Relaxed structures from a DFT study of one Ta atom on free-standing pristine monolayer 1H-WSe2

They can include metastable forms and reference structures, such as a clean host or a free molecule. Learned potentials proposed many of the starting structures, and made any amorphous part.

A slab (Se54TaW27, net moment 3 μB), relaxed in r2SCAN+rVV10:
82
Lattice="14.8463 8.5715 0 -14.8463 8.5715 0 0 0 17" pbc="T T F"
Se -6.578 3.8 6.022
Se -3.28 3.797 6.035
Se 3.318 3.797 6.035
Se -1.631 6.647 6.031
Se 1.669 6.647 6.031
Se -11.536 6.659 6.031
Se -8.237 6.66 6.023
Se -4.931 6.653 6.022
Se 4.969 6.653 6.022
Se 8.275 6.66 6.023
Se -9.886 9.517 6.031
Se -6.581 9.513 6.017
Se -3.28 9.511 6.017
Se 0.019 9.503 6.023
Se 3.318 9.511 6.017
Se 6.619 9.513 6.017
Se 9.923 9.517 6.031
Se -8.23 12.372 6.022
Se -4.929 12.37 6.017
Se -1.628 12.369 6.022
Se 1.666 12.369 6.022
Se 4.967 12.371 6.017
Se -3.272 15.23 6.031
Se 0.019 15.227 6.035
Se -1.611 0.952 6.092
Se 1.649 0.952 6.093
Se 0.019 3.776 6.092
W -3.298 1.909 7.711
W -8.232 4.751 7.685
W -4.934 4.753 7.695
W -1.653 4.758 7.711
W 1.692 4.758 7.711
W 4.972 4.753 7.695
W -9.882 7.61 7.696
W -6.582 7.61 7.685
W -3.285 7.612 7.688
W 0.019 7.604 7.696
W 3.323 7.612 7.688
W 6.62 7.609 7.685
W 9.92 7.609 7.696
W -11.51 10.481 7.712
W -8.223 10.466 7.688
W -4.93 10.465 7.682
W -1.631 10.462 7.685
W 1.669 10.462 7.685
W 4.968 10.465 7.682
W 8.261 10.466 7.688
W -6.576 13.323 7.685
W -3.282 13.316 7.688
W 0.019 13.317 7.695
W 3.32 13.316 7.688
W -1.625 16.155 7.711
W 1.663 16.155 7.712
W 0.019 1.893 7.78
Se -3.299 3.809 9.383
Se 3.337 3.809 9.384
Se 0.019 3.898 9.448
Se -8.228 6.655 9.354
Se -4.936 6.662 9.355
Se -1.642 6.676 9.366
Se 1.681 6.676 9.366
Se 4.974 6.662 9.355
Se 8.266 6.654 9.353
Se -9.855 9.512 9.366
Se -6.574 9.513 9.352
Se -3.283 9.516 9.351
Se 0.019 9.514 9.353
Se 3.321 9.516 9.352
Se 6.612 9.513 9.351
Se 9.893 9.512 9.366
Se 13.129 9.462 9.449
Se -8.22 12.372 9.355
Se -4.932 12.365 9.352
Se -1.633 12.361 9.355
Se 1.671 12.361 9.355
Se 4.97 12.365 9.352
Se 8.258 12.372 9.355
Se -3.292 15.206 9.366
Se 0.019 15.204 9.384
Se 3.33 15.206 9.366
Se -13.09 9.462 9.452
Ta 0.02 1.892 10.983

A slab (Se54TaW27, net moment 3 μB), relaxed in r2SCAN+rVV10:
82
Lattice="14.8463 8.5715 0 -14.8463 8.5715 0 0 0 17" pbc="T T F"
Se -1.64 6.876 6.595
Se 9.593 9.384 6.596
Se 12.887 9.395 6.611
Se -3.323 3.784 6.736
Se 0.082 3.87 6.713
Se 8.14 6.586 6.74
Se 11.441 6.621 6.737
Se -4.935 6.67 6.726
Se 1.662 6.691 6.744
Se -12.988 9.45 6.662
Se -9.778 9.484 6.745
Se -6.562 9.508 6.741
Se 3.261 9.539 6.739
Se 6.482 9.487 6.743
Se -3.302 9.589 6.725
Se 0.012 9.594 6.732
Se 8.217 12.348 6.733
Se -4.976 12.373 6.734
Se -1.649 12.429 6.741
Se 1.652 12.425 6.736
Se 4.945 12.372 6.735
Se 3.369 3.761 6.793
Se -8.218 6.642 6.753
Se 4.904 6.644 6.754
Se -11.503 6.655 6.785
Se -8.255 12.343 6.759
Se 0.014 15.309 6.766
Ta -1.509 2.668 8.296
W -4.982 4.758 8.377
W 1.706 4.814 8.428
W 4.972 4.754 8.439
W -1.646 5.187 8.361
W -9.829 7.608 8.437
W -6.56 7.607 8.408
W 3.277 7.645 8.419
W 6.53 7.585 8.42
W 9.744 7.572 8.402
W -3.278 7.683 8.384
W -0.008 7.687 8.396
W 11.076 10.157 8.365
W -8.183 10.442 8.434
W 8.137 10.414 8.405
W -4.943 10.49 8.409
W -1.647 10.522 8.398
W 1.643 10.526 8.408
W 4.891 10.479 8.414
W -6.627 13.285 8.423
W -3.343 13.322 8.406
W 3.321 13.31 8.417
W 6.598 13.301 8.41
W 0.011 13.381 8.406
W -1.729 16.131 8.374
W -13.123 7.655 8.461
W -11.355 10.383 8.468
W 0.824 1.919 8.589
Se -3.292 3.755 9.957
Se 3.36 3.788 10.1
Se -0.001 3.934 10.066
Se -8.193 6.628 10.084
Se -4.911 6.65 10.053
Se 8.158 6.599 10.093
Se 11.463 6.645 10.055
Se 1.643 6.71 10.087
Se 4.904 6.663 10.1
Se 13.044 9.435 10.055
Se -6.537 9.495 10.094
Se 3.256 9.547 10.089
Se 6.497 9.498 10.085
Se -3.291 9.571 10.067
Se 0.001 9.586 10.068
Se -8.24 12.348 10.108
Se -4.959 12.371 10.093
Se -1.65 12.42 10.064
Se 1.642 12.419 10.083
Se 4.954 12.368 10.092
Se 8.247 12.352 10.061
Se 3.362 15.187 10.086
Se -0.029 15.286 10.054
Se -1.655 6.85 10.16
Se 9.642 9.395 10.192
Se -9.744 9.469 10.15
Se -12.921 9.341 10.405

A slab (Se54TaW27, net moment 3 μB), relaxed in r2SCAN+rVV10:
82
Lattice="14.8463 8.5715 0 -14.8463 8.5715 0 0 0 17" pbc="T T F"
Se 1.885 1.656 6.418
Se -0.491 14.712 6.466
Se 13.296 9.455 6.842
Se -3.456 15.136 6.934
Se -6.613 3.817 7.026
Se -3.286 3.817 6.97
Se 0.012 3.968 6.953
Se -4.957 6.662 7.049
Ta -14.052 8.133 6.954
Se 6.597 9.532 7.045
Se 9.895 9.506 6.971
Se 6.604 3.816 7.084
Se 3.408 3.979 7.077
Se 8.206 6.646 7.055
Se -8.288 6.683 7.083
Se -1.653 6.705 7.055
Se 1.671 6.733 7.058
Se 4.963 6.716 7.082
Se -9.868 9.528 7.069
Se -6.608 9.511 7.08
Se -3.334 9.484 7.084
Se -0.007 9.514 7.084
Se 3.302 9.536 7.076
Se -1.741 12.206 7.074
Se -4.999 12.322 7.061
Se 1.657 12.355 7.059
Se 4.917 12.407 7.079
Se -11.709 6.764 7.167
W 0.178 1.999 8.483
W -1.695 15.984 8.479
W -3.249 1.876 8.579
W 3.298 1.977 8.642
W -0.059 13.289 8.643
W -4.932 4.736 8.678
W -8.249 4.762 8.722
W -1.65 4.763 8.666
W 1.661 4.822 8.694
W -6.598 7.601 8.732
W -3.316 7.593 8.738
W 0.008 7.62 8.742
W 6.608 7.647 8.736
W 9.894 7.609 8.663
W -8.243 10.484 8.748
W 1.644 10.471 8.743
W 4.962 10.483 8.727
W 8.276 10.473 8.676
W -6.599 13.323 8.743
W -3.349 13.295 8.692
W 5.007 4.832 8.769
W -9.925 7.639 8.772
W 3.31 7.646 8.754
W -4.967 10.448 8.757
W -1.683 10.395 8.768
W 3.264 13.342 8.764
W -13.111 7.621 9.124
Se 13.333 9.442 10.085
Se -3.263 3.725 10.3
Se 0.006 3.785 10.302
Se 9.986 9.53 10.296
Se -3.285 15.24 10.31
Se 1.665 1.127 10.402
Se 3.316 3.848 10.358
Se -4.951 6.607 10.384
Se -1.651 6.625 10.381
Se -8.238 6.66 10.397
Se 1.656 6.673 10.409
Se 4.973 6.722 10.434
Se 8.279 6.688 10.379
Se -6.615 9.494 10.416
Se -3.332 9.474 10.435
Se 0.006 9.505 10.426
Se -9.935 9.569 10.381
Se 3.313 9.552 10.41
Se 6.645 9.555 10.383
Se -8.228 12.385 10.431
Se -4.952 12.37 10.409
Se -1.675 12.353 10.359
Se 1.591 12.391 10.379
Se 4.956 12.372 10.391
Se 8.276 12.363 10.354
Se -0.123 15.166 10.363
Se 3.462 15.133 10.582

A slab (Se54TaW27, net moment 3 μB), relaxed in r2SCAN+rVV10:
82
Lattice="14.8463 8.5715 0 -14.8463 8.5715 0 0 0 17" pbc="T T F"
Se -1.641 0.986 5.651
Se -3.287 3.847 5.731
Se 0.006 3.846 5.731
Se -13.13 9.489 5.688
Se 9.848 9.489 5.688
Se -6.589 3.821 5.76
Se 3.308 3.821 5.76
Se -11.531 6.658 5.761
Se -8.23 6.671 5.773
Se -4.941 6.663 5.789
Se -1.641 6.675 5.785
Se 1.66 6.663 5.788
Se 4.949 6.671 5.774
Se 8.25 6.658 5.761
Se 11.595 6.705 5.774
Se -9.87 9.524 5.765
Se -6.577 9.53 5.785
Se -3.287 9.53 5.794
Se 0.006 9.53 5.794
Se 3.296 9.53 5.785
Se 6.589 9.524 5.765
Se -8.235 12.382 5.775
Se -4.928 12.395 5.781
Se -1.641 12.395 5.784
Se 1.646 12.395 5.781
Se 4.954 12.382 5.775
Se -0.029 15.276 5.773
W 0.041 1.883 7.309
W 11.523 10.455 7.309
W -4.939 4.737 7.432
W 1.658 4.737 7.432
W -8.237 4.764 7.437
W -1.641 4.758 7.43
W 4.956 4.764 7.437
W 8.26 4.768 7.439
W -13.189 7.635 7.408
W -9.887 7.619 7.431
W -6.589 7.622 7.45
W 3.307 7.622 7.45
W 6.605 7.619 7.431
W 9.907 7.635 7.408
W 13.207 7.778 7.431
W -11.543 10.477 7.409
W -8.236 10.479 7.442
W 4.954 10.479 7.442
W 8.261 10.477 7.409
W 3.305 13.339 7.439
W -3.28 13.367 7.44
W -0.001 13.366 7.44
W -3.289 7.615 7.456
W 0.008 7.615 7.456
W -4.935 10.491 7.454
W -1.641 10.491 7.456
W 1.654 10.491 7.454
Se 1.626 0.947 9.062
Se -3.261 3.774 9.14
Se -0.02 3.774 9.14
Se 3.313 3.793 9.095
Se 6.609 3.815 9.104
Se -4.943 6.648 9.108
Se 1.661 6.648 9.108
Se -11.551 6.68 9.091
Se -8.245 6.668 9.107
Se -1.641 6.658 9.115
Se 4.963 6.668 9.106
Se 8.27 6.68 9.091
Se 11.59 6.755 9.083
Se -9.904 9.526 9.093
Se -6.589 9.532 9.114
Se -3.29 9.531 9.12
Se 0.009 9.531 9.119
Se 3.307 9.532 9.114
Se 6.622 9.526 9.093
Se 9.939 9.519 9.062
Se -4.928 12.412 9.111
Se -1.641 12.416 9.113
Se 1.647 12.412 9.111
Se 4.956 12.387 9.104
Se 8.252 12.365 9.096
Se -0.024 15.326 9.084
Ta -1.64 1.689 9.38
Se 13.209 9.025 11.349
